Relaxed surfaces of FeCo3Al2 (P-3m1)

Miller indices refer to the conventional cell with roughly a = 4.0 Å, c = 4.9 Å. A slab's termination, or an adsorbate's site, needn't be the most stable one. Unless it was free, the lattice is the bulk crystal's, which may come from another functional.

A (01-12) slab (10 Al, 15 Co and 5 Fe atoms, net moment 26.7 μB), relaxed in RPBE:
30
Lattice="4.0578 0 0 0 8.6198 0 0 0 22.3058" pbc="T T F"
Al 2.029 2.905 6.984
Al 2.029 8.605 7.016
Co 0 1.443 7.147
Co 0 4.314 7.143
Co 0 7.174 7.149
Fe 2.029 5.735 7.15
Fe 0 0.004 9.086
Co 2.029 1.43 9.122
Al 0 2.86 9.138
Co 2.029 4.306 9.136
Al 0 5.753 9.13
Co 2.029 7.196 9.099
Al 2.029 -0.001 11.129
Co 0 1.436 11.138
Fe 2.029 2.865 11.153
Co 0 4.295 11.168
Al 2.029 5.731 11.177
Co 0 7.175 11.153
Co 2.029 1.424 13.17
Al 0 2.87 13.168
Co 2.029 4.3 13.183
Fe 0 5.727 13.22
Co 2.029 7.154 13.207
Al 0 8.598 13.176
Co 0 1.417 15.163
Co 0 4.288 15.159
Co 0 7.177 15.157
Fe 2.029 8.615 15.155
Al 2.029 2.826 15.322
Al 2.029 5.746 15.289

A (01-12) slab with H added as an adsorbate (20 Al, 30 Co, 10 Fe and 1 H atoms, net moment 52.7 μB), relaxed in RPBE with the first 36 atoms held:
61
Lattice="8.1156 0 0 0 8.6198 0 0 0 22.3058" pbc="T T F"
Al 2.029 2.905 5.734
Al 6.087 2.905 5.734
Al 2.029 8.605 5.766
Al 6.087 8.605 5.766
Co 0 1.443 5.897
Co 4.058 1.443 5.897
Co 0 4.314 5.893
Co 4.058 4.314 5.893
Fe 2.029 5.735 5.9
Fe 6.087 5.735 5.9
Co 0 7.174 5.899
Co 4.058 7.174 5.899
Fe 0 0.004 7.836
Fe 4.058 0.004 7.836
Co 2.029 7.196 7.849
Co 6.087 7.196 7.849
Co 2.029 1.43 7.872
Co 6.087 1.43 7.872
Al 0 2.86 7.888
Al 4.058 2.86 7.888
Co 2.029 4.306 7.886
Co 6.087 4.306 7.886
Al 0 5.753 7.88
Al 4.058 5.753 7.88
Al 2.029 -0.001 9.879
Al 6.087 -0.001 9.879
Co 0 1.436 9.888
Co 4.058 1.436 9.888
Fe 2.029 2.865 9.903
Fe 6.087 2.865 9.903
Co 0 4.295 9.918
Co 4.058 4.295 9.918
Al 2.029 5.731 9.927
Al 6.087 5.731 9.927
Co 0 7.175 9.903
Co 4.058 7.175 9.903
Co 2.024 1.425 11.919
Co 6.09 1.426 11.919
Al 0.001 2.874 11.914
Al 4.059 2.859 11.919
Co 2.035 4.301 11.933
Co 6.083 4.302 11.93
Al 0.005 8.596 11.931
Al 4.06 8.601 11.915
Fe 0.003 5.722 11.968
Fe 4.059 5.732 11.97
Co 2.03 7.154 11.955
Co 6.089 7.156 11.955
Co 0.002 1.431 13.905
Co 4.067 1.378 13.928
Co 0.008 4.288 13.908
Co 4.061 4.274 13.894
Co 4.06 7.206 13.9
Co 8.114 7.159 13.906
Fe 2.005 8.613 13.938
Fe 6.128 8.614 13.921
Al 6.071 5.745 14.036
Al 2.05 5.751 14.042
Al 2.048 2.814 14.08
Al 6.076 2.823 14.072
H 3.668 8.591 14.853

A (01-12) slab with H added as an adsorbate (20 Al, 30 Co, 10 Fe and 1 H atoms, net moment 52.7 μB), relaxed in RPBE with the first 36 atoms held:
61
Lattice="8.1156 0 0 0 8.6198 0 0 0 22.3058" pbc="T T F"
Al 2.029 2.905 5.734
Al 6.087 2.905 5.734
Al 2.029 8.605 5.766
Al 6.087 8.605 5.766
Co 0 1.443 5.897
Co 4.058 1.443 5.897
Co 0 4.314 5.893
Co 4.058 4.314 5.893
Fe 2.029 5.735 5.9
Fe 6.087 5.735 5.9
Co 0 7.174 5.899
Co 4.058 7.174 5.899
Fe 0 0.004 7.836
Fe 4.058 0.004 7.836
Co 2.029 7.196 7.849
Co 6.087 7.196 7.849
Co 2.029 1.43 7.872
Co 6.087 1.43 7.872
Al 0 2.86 7.888
Al 4.058 2.86 7.888
Co 2.029 4.306 7.886
Co 6.087 4.306 7.886
Al 0 5.753 7.88
Al 4.058 5.753 7.88
Al 2.029 -0.001 9.879
Al 6.087 -0.001 9.879
Co 0 1.436 9.888
Co 4.058 1.436 9.888
Fe 2.029 2.865 9.903
Fe 6.087 2.865 9.903
Co 0 4.295 9.918
Co 4.058 4.295 9.918
Al 2.029 5.731 9.927
Al 6.087 5.731 9.927
Co 0 7.175 9.903
Co 4.058 7.175 9.903
Co 2.033 1.424 11.921
Co 6.083 1.424 11.921
Al 0 2.861 11.912
Al 4.058 2.872 11.915
Co 2.026 4.301 11.93
Co 6.09 4.301 11.93
Al 0 8.602 11.917
Al 4.058 8.594 11.931
Fe 0 5.729 11.962
Fe 4.058 5.726 11.969
Co 2.029 7.157 11.957
Co 6.086 7.157 11.957
Co 0 1.403 13.925
Co 4.058 1.419 13.905
Co 0 4.269 13.885
Co 4.058 4.291 13.905
Co 0 7.186 13.89
Co 4.058 7.168 13.909
Fe 2.043 8.613 13.939
Fe 6.072 8.613 13.939
Al 2.014 5.746 14.04
Al 6.102 5.746 14.04
Al 2.023 2.822 14.077
Al 6.093 2.822 14.077
H 0 8.591 14.862

A (01-12) slab with N added as an adsorbate (20 Al, 30 Co, 10 Fe and 1 N atoms, net moment 51.5 μB), relaxed in RPBE with the first 36 atoms held:
61
Lattice="8.1156 0 0 0 8.6198 0 0 0 22.3058" pbc="T T F"
Al 2.029 2.905 5.734
Al 6.087 2.905 5.734
Al 2.029 8.605 5.766
Al 6.087 8.605 5.766
Co 0 1.443 5.897
Co 4.058 1.443 5.897
Co 0 4.314 5.893
Co 4.058 4.314 5.893
Fe 2.029 5.735 5.9
Fe 6.087 5.735 5.9
Co 0 7.174 5.899
Co 4.058 7.174 5.899
Fe 0 0.004 7.836
Fe 4.058 0.004 7.836
Co 2.029 7.196 7.849
Co 6.087 7.196 7.849
Co 2.029 1.43 7.872
Co 6.087 1.43 7.872
Al 0 2.86 7.888
Al 4.058 2.86 7.888
Co 2.029 4.306 7.886
Co 6.087 4.306 7.886
Al 0 5.753 7.88
Al 4.058 5.753 7.88
Al 2.029 -0.001 9.879
Al 6.087 -0.001 9.879
Co 0 1.436 9.888
Co 4.058 1.436 9.888
Fe 2.029 2.865 9.903
Fe 6.087 2.865 9.903
Co 0 4.295 9.918
Co 4.058 4.295 9.918
Al 2.029 5.731 9.927
Al 6.087 5.731 9.927
Co 0 7.175 9.903
Co 4.058 7.175 9.903
Co 2.015 1.421 11.95
Co 6.1 1.421 11.95
Al 0 2.884 11.873
Al 4.058 2.855 11.917
Co 2.037 4.301 11.914
Co 6.079 4.301 11.914
Fe 0 5.698 11.923
Al 4.058 8.595 11.931
Fe 4.058 5.739 11.963
Co 2.016 7.155 11.977
Co 6.1 7.155 11.977
Al 0 8.598 11.956
Co 4.058 1.366 13.918
Co 0 1.653 13.945
Co 0 4.279 13.85
Co 4.058 4.296 13.878
Co 0 6.96 13.908
Co 4.058 7.22 13.915
Al 2.064 5.719 14.037
Al 6.052 5.719 14.037
Fe 1.996 8.613 13.988
Fe 6.12 8.613 13.988
Al 2.08 2.856 14.071
Al 6.036 2.856 14.071
N 0 8.608 14.488

A (01-12) slab with N added as an adsorbate (20 Al, 30 Co, 10 Fe and 1 N atoms, net moment 52.1 μB), relaxed in RPBE with the first 36 atoms held:
61
Lattice="8.1156 0 0 0 8.6198 0 0 0 22.3058" pbc="T T F"
Al 2.029 2.905 5.734
Al 6.087 2.905 5.734
Al 2.029 8.605 5.766
Al 6.087 8.605 5.766
Co 0 1.443 5.897
Co 4.058 1.443 5.897
Co 0 4.314 5.893
Co 4.058 4.314 5.893
Fe 2.029 5.735 5.9
Fe 6.087 5.735 5.9
Co 0 7.174 5.899
Co 4.058 7.174 5.899
Fe 0 0.004 7.836
Fe 4.058 0.004 7.836
Co 2.029 7.196 7.849
Co 6.087 7.196 7.849
Co 2.029 1.43 7.872
Co 6.087 1.43 7.872
Al 0 2.86 7.888
Al 4.058 2.86 7.888
Co 2.029 4.306 7.886
Co 6.087 4.306 7.886
Al 0 5.753 7.88
Al 4.058 5.753 7.88
Al 2.029 -0.001 9.879
Al 6.087 -0.001 9.879
Co 0 1.436 9.888
Co 4.058 1.436 9.888
Fe 2.029 2.865 9.903
Fe 6.087 2.865 9.903
Co 0 4.295 9.918
Co 4.058 4.295 9.918
Al 2.029 5.731 9.927
Al 6.087 5.731 9.927
Co 0 7.175 9.903
Co 4.058 7.175 9.903
Co 2.023 1.417 11.95
Al 0.005 2.877 11.892
Al 4.062 2.865 11.914
Co 2.034 4.302 11.916
Co 6.086 4.303 11.931
Fe 0 5.712 11.938
Al 0.001 8.595 11.893
Al 4.055 8.596 11.93
Co 6.102 1.425 11.956
Fe 4.063 5.731 11.965
Co 2.021 7.162 11.977
Co 6.1 7.156 11.982
Co 0.007 1.416 13.937
Co 4.047 1.405 13.913
Co 4.064 4.284 13.9
Co 8.103 4.285 13.891
Co 0.013 7.178 13.93
Co 4.044 7.185 13.908
Al 2.037 2.858 14.035
Al 2.033 5.714 14.006
Al 6.08 5.751 14.049
Fe 2.06 8.611 14.006
Fe 6.021 8.611 13.969
Al 6.076 2.823 14.085
N 0.428 8.611 14.891
